Relaxed structures: I4/mmm Ba2ZnN2(001) on Fd-3m Ge(100)

1 cell of Ba2ZnN2(001) on 1 of Ge(100), with [100] along [011]; the film is strained by −3.5% and −3.5% in the plane and +3.1% along its normal. The learned potential PET-MAD placed the film on the substrate, for up to three pairs of terminations. DFT then relaxed up to 6 Å on each side of the interface, with the rest of the substrate held and the rest of the film rigid, and the same atoms of each slab alone.

The strained slab of I4/mmm Ba2ZnN2(001) alone (8 Ba, 8 N and 4 Zn atoms), relaxed in r2SCAN+rVV10:
20
Lattice="4.0008 0 0 0 4.0008 0 0 0 38.4" pbc="T T F"
Ba 3.507 3.9 7.052
N 1.53 1.846 7.442
Zn 1.495 1.922 9.252
N 1.474 1.965 11.075
Ba 3.479 3.954 11.302
Ba 1.473 1.964 13.781
N 3.475 3.965 14.043
Zn 3.473 3.965 15.865
N 3.474 3.964 17.688
Ba 1.473 1.965 17.949
Ba 3.474 3.965 20.442
N 1.474 1.964 20.703
Zn 1.473 1.964 22.526
N 1.474 1.964 24.349
Ba 3.473 3.965 24.609
Ba 1.47 1.964 27.087
N 3.47 3.97 27.29
Zn 3.475 3.965 29.104
N 3.481 3.96 30.907
Ba 1.482 1.963 31.383
